Relaxed point defects in LiSiCdAgS4 (I-4)

Each is one defect in a periodic cell, named by the atoms that it adds and removes. Nearby atoms may have rearranged, and its site needn't be the most stable one. Unless it was free, the lattice is the bulk crystal's, which may come from another functional.

Pd in place of one Ag atom (Ag5Cd6Li6PdS24Si6, charge +3, atomic moments summing to 1.6 μB), relaxed in r2SCAN+rVV10:
48
Lattice="2.8233 -8.4699 -5.3775 2.8233 8.4699 -5.3775 8.4699 -2.8233 5.3775" pbc="T T T"
Cd 5.694 -2.836 -8.133
S 4.46 -4.436 -6.636
S 6.885 -1.189 -6.598
S 4.317 1.267 -6.624
Si 5.499 -0.053 -5.465
Si 5.761 -5.589 -5.428
Li 2.815 2.805 -5.356
Li 8.378 -2.673 -5.337
Si 11.262 0.019 -5.341
Li 8.475 2.822 -5.335
S 4.538 -6.935 -4.328
S 4.306 -1.343 -4.278
S 12.523 -4.359 -4.199
S 6.957 -4.321 -4.227
S 9.96 -1.21 -4.183
S 6.693 1.223 -4.183
S 4.588 4.242 -4.071
Cd 2.909 -5.704 -2.76
Ag 5.718 -8.467 -2.714
Ag 5.649 -2.773 -2.722
Ag 11.174 -2.835 -2.719
Cd 8.44 -5.615 -2.643
Cd 2.833 -0.077 -2.638
Cd 8.413 0.032 -2.633
Pd 5.934 2.77 -2.612
Cd 8.472 5.632 -2.628
S 4.273 1.622 -1.291
S 4.171 -4.139 -1.192
S 9.709 -9.742 -1.088
S 7.174 -7.192 -1.127
S 9.744 -4.095 -1.106
S 1.589 -1.682 -1.069
S 7.197 -1.595 -1.129
S 9.698 1.619 -1.148
S 7.087 4.139 -1.049
Li 11.286 -5.755 -0.082
Si 2.943 -2.911 0.027
Si 8.469 -2.842 0.044
Li 0.033 -0.016 -0.001
Li 5.705 -0.027 0.032
Si 8.427 2.809 0.074
S 9.749 -7.214 1.18
S 7.208 -4.115 1.212
S 4.141 -1.577 1.171
S 9.737 -1.584 1.221
S 7.189 1.534 1.231
Ag 8.511 -5.65 2.69
Ag 8.434 -0.073 2.717

Pd in place of one Ag atom (Ag5Cd6Li6PdS24Si6, charge -1), loosely relaxed in r2SCAN+rVV10:
48
Lattice="2.8233 -8.4699 -5.3775 2.8233 8.4699 -5.3775 8.4699 -2.8233 5.3775" pbc="T T T"
Li 5.643 -0.016 -10.718
Cd 5.698 -2.931 -8.151
Ag 8.471 -0.053 -8.075
Cd 5.646 2.812 -8.066
S 6.876 -1.318 -6.592
S 4.315 1.211 -6.639
S 4.379 -4.384 -6.541
Si 5.607 -0.025 -5.458
Si 5.674 -5.651 -5.404
Li 2.829 -2.839 -5.376
Li 8.485 -2.804 -5.365
Si 11.228 0.007 -5.34
Li 2.958 2.774 -5.27
Si 5.666 5.614 -5.347
S 6.897 1.303 -4.452
S 4.401 -6.911 -4.226
S 6.92 -4.371 -4.215
S 4.361 -1.263 -4.239
S 12.551 -4.368 -4.134
S 9.874 -1.11 -4.143
S 4.591 4.278 -4.102
Ag 11.124 -2.778 -2.783
Cd 8.498 -5.637 -2.705
Ag 5.696 -2.761 -2.715
Ag 11.263 2.806 -2.665
Cd 8.384 5.59 -2.664
Cd 2.866 -0.006 -2.626
Cd 8.242 0.31 -2.566
Pd 6.159 2.264 -2.507
S 7.204 -7.196 -1.194
S 4.108 -4.048 -1.223
S 4.138 1.647 -1.232
S 9.649 -9.788 -1.09
S 9.741 -4.099 -1.13
S 1.555 -1.592 -1.126
S 7.245 -1.564 -1.146
S 7.184 3.996 -1.117
S 9.839 1.536 -1.021
Li 5.648 -5.599 -0.053
Li 5.703 0.108 -0.101
Si 8.479 -2.831 0.031
Si 8.508 2.815 0.052
S 4.139 -1.538 1.119
S 9.717 -7.203 1.162
S 7.192 -4.094 1.18
S 9.738 -1.582 1.217
S 7.258 1.526 1.224
Ag 8.426 -0.088 2.786

Pd in place of one Ag atom (Ag5Cd6Li6PdS24Si6, charge +2, atomic moments summing to 0.8 μB), loosely relaxed in r2SCAN+rVV10:
48
Lattice="2.8233 -8.4699 -5.3775 2.8233 8.4699 -5.3775 8.4699 -2.8233 5.3775" pbc="T T T"
Cd 5.694 -2.813 -8.127
S 4.447 -4.403 -6.635
S 6.879 -1.165 -6.602
S 4.308 1.289 -6.62
Si 5.5 -0.027 -5.459
Si 5.732 -5.583 -5.436
Si 11.255 0.016 -5.359
Li 8.477 2.817 -5.361
Li 8.367 -2.676 -5.346
S 4.485 -6.916 -4.344
S 4.301 -1.323 -4.291
S 12.529 -4.356 -4.202
S 6.935 -4.325 -4.238
S 9.953 -1.203 -4.193
S 6.719 1.242 -4.199
S 4.55 4.264 -4.09
Ag 5.684 -8.44 -2.754
Cd 2.893 -5.683 -2.75
Cd 8.438 -5.611 -2.67
Ag 5.645 -2.752 -2.729
Ag 11.179 -2.823 -2.739
Cd 2.824 -0.058 -2.668
Cd 8.477 5.616 -2.657
Cd 8.402 0.037 -2.639
Pd 5.902 2.794 -2.622
S 4.226 1.636 -1.298
S 7.178 -7.201 -1.157
S 4.163 -4.124 -1.194
S 9.692 1.626 -1.159
S 9.694 -9.758 -1.098
S 9.736 -4.089 -1.13
S 1.595 -1.664 -1.081
S 7.189 -1.584 -1.13
S 7.107 4.152 -1.058
Li 11.278 -5.723 -0.091
Si 2.934 -2.899 0.026
Si 8.471 -2.835 0.032
Li 0.021 -0.018 -0.019
Li 5.701 -0.014 0.02
Li 11.248 -0.026 0.019
Si 8.428 2.823 0.064
S 9.745 -7.211 1.153
S 7.214 -4.127 1.19
S 4.141 -1.568 1.166
S 9.709 -1.574 1.225
S 7.195 1.545 1.214
Ag 8.525 -5.655 2.692
Ag 8.418 -0.056 2.756

Pd in place of one Ag atom (Ag11Cd12Li12PdS48Si12, charge +1, atomic moments summing to 1.6 μB), relaxed in r2SCAN+rVV10:
96
Lattice="-8.4699 -8.4699 -5.3775 8.4699 -8.4699 -5.3775 5.6466 -5.6466 10.7549" pbc="T T T"
S 1.583 -15.389 -9.613
Cd -0.002 -14.124 -8.111
S 1.262 -18.17 -6.55
S 1.303 -12.593 -6.56
S -4.359 -12.569 -6.527
Li 2.815 -19.75 -5.394
Li 2.854 -14.11 -5.388
Si 0.067 -11.354 -5.363
Si -5.63 -11.301 -5.377
Si 5.659 -11.292 -5.391
S 4.358 -18.18 -4.236
S 1.152 -15.648 -4.225
S 4.39 -12.558 -4.225
S 1.279 -10.051 -4.207
S -4.348 -10.033 -4.23
S 6.911 -10.02 -4.228
S -1.246 -6.898 -4.232
S 4.384 -6.912 -4.248
S -1.145 -12.686 -4.124
Cd 2.79 -16.927 -2.706
Pd 0.202 -14.103 -2.662
Ag 5.657 -14.101 -2.684
Cd -2.774 -11.289 -2.712
Cd 2.843 -11.307 -2.671
Cd 8.47 -11.288 -2.695
Ag -5.622 -8.484 -2.723
Ag 0.008 -8.466 -2.714
Ag 5.585 -8.506 -2.722
Cd -2.821 -5.635 -2.702
Cd 2.839 -5.645 -2.702
S -1.448 -15.24 -1.299
S 4.101 -21.029 -1.186
S 4.04 -15.337 -1.189
S -4.07 -12.827 -1.185
S 7.208 -12.846 -1.152
S -1.56 -9.699 -1.171
S -4.105 -7.193 -1.173
S 1.562 -7.213 -1.177
S 7.154 -7.208 -1.216
S -1.538 -4.087 -1.164
S 1.484 -12.795 -1.077
S 4.097 -9.75 -1.135
Si 8.401 -8.479 -0.061
Li 0.018 -16.949 -0.032
Li 5.639 -16.922 -0.042
Si 2.783 -14.13 0.034
Si 8.473 -14.114 0.003
Si -2.764 -14.036 -0.032
Li 5.633 -11.33 0.02
Si 2.823 -8.462 0
Si -2.834 -8.442 -0.009
Li 5.641 -5.671 -0.002
Li 0.014 -5.647 -0.001
Li -0.04 -11.184 0.056
S 4.087 -18.488 1.121
S 9.759 -12.859 1.15
S 7.201 -9.75 1.144
S 1.529 -15.408 1.173
S 7.198 -15.385 1.153
S 4.057 -12.881 1.189
S -1.535 -12.797 1.167
S 1.569 -9.716 1.175
S -1.57 -7.187 1.156
S 4.086 -7.188 1.154
S 1.576 -4.086 1.168
Cd 11.35 -14.147 2.639
Ag 2.831 -16.963 2.674
Ag 8.482 -16.93 2.668
Cd 5.627 -14.168 2.721
Cd -0.001 -14.099 2.713
Ag 2.843 -11.255 2.695
Ag 8.473 -11.323 2.661
Ag -2.854 -11.245 2.677
Cd -0.006 -8.451 2.694
Cd 5.67 -8.441 2.666
Ag 2.824 -5.642 2.694
S 10.056 -15.682 4.182
S 6.91 -12.566 4.198
S 1.297 -12.542 4.212
S -1.266 -10.031 4.209
S 4.415 -10.001 4.203
S 10.016 -10.042 4.188
S 1.274 -6.901 4.221
S 4.382 -15.774 4.279
Li 8.489 -14.13 5.348
Si 11.297 -11.298 5.348
Li -2.816 -14.114 5.371
Li 2.846 -14.11 5.374
Si 0.014 -11.284 5.363
Si 5.669 -11.282 5.366
Li 2.838 -8.459 5.357
S 1.273 -10.011 6.517
S 6.932 -10.009 6.517
S 4.489 -6.911 6.453
Ag 5.647 -8.47 8.067
S 7.214 -7.218 9.6

Pd in place of one Ag atom (Ag11Cd12Li12PdS48Si12, atomic moments summing to 0.8 μB), relaxed in r2SCAN+rVV10:
96
Lattice="-8.4699 -8.4699 -5.3775 8.4699 -8.4699 -5.3775 5.6466 -5.6466 10.7549" pbc="T T T"
S 1.569 -15.379 -9.6
Cd -0.005 -14.114 -8.069
S 1.29 -12.541 -6.576
S 1.267 -18.195 -6.545
S -4.351 -12.567 -6.517
Si -5.626 -11.304 -5.365
Si 0.038 -11.272 -5.401
Si 5.633 -11.293 -5.38
Li -8.464 -8.473 -5.377
Li -2.759 -14.099 -5.336
Li 2.756 -14.118 -5.341
S 1.294 -9.98 -4.262
S 4.355 -18.189 -4.225
S 1.1 -15.657 -4.184
S -1.096 -12.581 -4.17
S 4.352 -12.544 -4.216
S -4.358 -10.04 -4.207
S 6.903 -10.027 -4.228
S -1.265 -6.908 -4.219
S 4.387 -6.916 -4.232
Cd 2.74 -16.92 -2.736
Ag 5.615 -14.099 -2.682
Cd -2.738 -11.318 -2.726
Cd 2.745 -11.312 -2.681
Cd 8.476 -11.287 -2.698
Ag -5.64 -8.482 -2.712
Ag 0.013 -8.472 -2.702
Ag 5.605 -8.501 -2.708
Cd 2.845 -5.656 -2.676
Cd -2.846 -5.647 -2.69
Pd 0.051 -14.124 -2.558
S 4.098 -21.035 -1.171
S 4.007 -15.345 -1.203
S -4.021 -12.878 -1.194
S 7.201 -12.852 -1.174
S 4.061 -9.751 -1.171
S -1.571 -9.693 -1.166
S 7.167 -7.219 -1.204
S -1.566 -4.091 -1.155
S -1.414 -15.381 -1.138
S 1.419 -12.823 -1.107
S -4.135 -7.188 -1.145
S 1.56 -7.208 -1.149
Li 5.614 -16.91 -0.046
Si -2.749 -14.115 -0.013
Si 2.747 -14.113 -0.003
Si 8.469 -14.107 -0.01
Li -5.62 -11.31 -0.04
Li 5.615 -11.312 -0.03
Li -0.053 -11.22 0.044
Si 2.834 -8.466 0.009
Si 8.424 -8.486 -0.035
Si -2.849 -8.446 -0.002
Li -0.001 -5.645 0.004
S 4.091 -18.495 1.131
S 7.191 -15.37 1.138
S 4.035 -12.841 1.125
S 9.743 -12.845 1.144
S 7.173 -9.77 1.118
S 1.543 -15.4 1.184
S -1.557 -12.825 1.183
S 1.566 -9.721 1.175
S -1.588 -7.182 1.163
S 4.116 -7.206 1.161
S 1.577 -4.099 1.169
Cd 11.33 -14.129 2.647
Ag 2.837 -16.969 2.679
Ag 8.475 -16.914 2.652
Cd -0.006 -14.115 2.706
Cd 5.612 -14.102 2.659
Ag -2.858 -11.259 2.68
Ag 2.834 -11.268 2.701
Ag 8.454 -11.299 2.661
Cd -0.014 -8.451 2.686
Cd 5.721 -8.437 2.702
Ag 2.844 -5.653 2.69
S 4.378 -15.685 4.205
S 10.042 -15.675 4.186
S 6.899 -12.555 4.198
S 1.276 -12.547 4.216
S 10.02 -10.054 4.198
S -1.275 -10.027 4.212
S 4.411 -10.01 4.207
S 1.272 -6.899 4.213
Li 8.496 -14.098 5.332
Li 2.83 -14.117 5.374
Si 0 -11.284 5.369
Si 5.651 -11.291 5.378
Si 11.297 -11.301 5.361
Li 2.84 -8.465 5.354
Li 8.512 -8.52 5.406
S 1.268 -10.01 6.514
S 6.918 -10.038 6.549
S 4.44 -6.923 6.496
Ag 5.639 -8.481 8.075
S 7.214 -7.228 9.607
